Relaxed structures: Fm-3m K2O(111) on Pnnm InS(010)

2 cells of K2O(111) on 2 of InS(010), with [10-1] along [100]; the film is strained by +2.0% and +0.2% in the plane and −1.0% along its normal. The learned potential PET-MAD placed the film on the substrate, for up to three pairs of terminations. DFT then relaxed up to 6 Å on each side of the interface, with the rest of the substrate held and the rest of the film rigid, and the same atoms of each slab alone.

The interface (20 In, 20 K, 10 O and 20 S atoms), relaxed in r2SCAN+rVV10:
70
Lattice="0 4.4877 0 -7.9088 0 0 0 0 60.48" pbc="T T F"
S -5.947 1.84 7.809
S -1.993 1.84 7.809
In -3.974 0.785 8.793
In -0.019 0.785 8.793
In -7.908 3.924 11.22
In -3.953 3.924 11.22
S -5.932 2.329 11.556
S -1.977 2.329 11.556
S -3.954 0.085 13.652
S 0 0.085 13.652
In -5.932 1.684 14.013
In -1.977 1.684 14.013
In -5.932 2.804 16.563
In -1.977 2.804 16.563
S -3.954 4.403 16.924
S 0 4.403 16.924
S -5.932 2.159 19.002
S -1.977 2.159 19.002
In -3.954 0.56 19.363
In 0 0.56 19.363
In -3.954 3.928 21.913
In 0 3.928 21.913
S -5.932 2.328 22.274
S -1.977 2.328 22.274
S -3.954 0.085 24.352
S 0 0.085 24.352
In -5.932 1.684 24.713
In -1.977 1.684 24.713
In -5.932 2.804 27.263
In -1.977 2.804 27.263
S -3.954 4.403 27.624
S 0 4.403 27.624
S -1.977 2.185 29.713
S -5.94 2.172 29.767
In -3.941 0.589 30.039
In -0.019 0.555 30.062
In -3.99 3.719 32.444
In -0.139 3.917 32.611
S -2.034 2.499 33.404
S -5.97 3.4 33.859
K -7.01 1.412 36.124
K -3.1 3.75 36.215
O -0.428 3.747 37.323
O -4.36 1.472 37.364
K -1.73 1.506 38.09
K -5.713 3.702 38.072
K -4.364 1.479 39.965
K -0.406 3.739 39.957
O -1.717 1.492 40.883
O -5.684 3.728 40.881
K -6.993 1.488 41.745
K -3.039 3.731 41.745
K -1.718 1.488 43.562
K -5.672 3.732 43.562
O -6.989 1.488 44.464
O -3.034 3.731 44.464
K -4.357 1.488 45.364
K -0.402 3.731 45.364
K -6.99 1.488 47.181
K -3.036 3.732 47.181
O -4.345 1.485 48.063
O -0.391 3.729 48.063
K -1.711 1.484 48.955
K -5.666 3.728 48.955
K -4.322 1.485 50.772
K -0.368 3.729 50.772
O -1.692 1.481 51.66
O -5.647 3.725 51.66
K -6.948 1.481 52.689
K -2.994 3.724 52.689

The strained slab of Fm-3m K2O(111) alone (20 K and 10 O atoms), relaxed in r2SCAN+rVV10:
30
Lattice="0 4.4877 0 -7.9088 0 0 0 0 30.24" pbc="T T F"
K -7.041 1.495 6.937
K -3.086 3.739 6.937
O -4.385 1.496 7.911
O -0.43 3.74 7.911
K -1.752 1.495 8.795
K -5.707 3.739 8.795
K -4.367 1.496 10.615
K -0.413 3.74 10.615
O -1.728 1.496 11.508
O -5.682 3.74 11.508
K -6.994 1.496 12.403
K -3.04 3.74 12.403
K -1.719 1.497 14.22
K -5.674 3.741 14.22
O -6.99 1.497 15.122
O -3.036 3.74 15.122
K -4.358 1.496 16.022
K -0.404 3.74 16.022
K -6.992 1.497 17.839
K -3.037 3.741 17.839
O -4.347 1.494 18.721
O -0.392 3.738 18.721
K -1.713 1.493 19.613
K -5.667 3.737 19.613
K -4.324 1.494 21.43
K -0.369 3.738 21.43
O -1.693 1.49 22.318
O -5.648 3.734 22.318
K -6.95 1.489 23.347
K -2.995 3.733 23.347
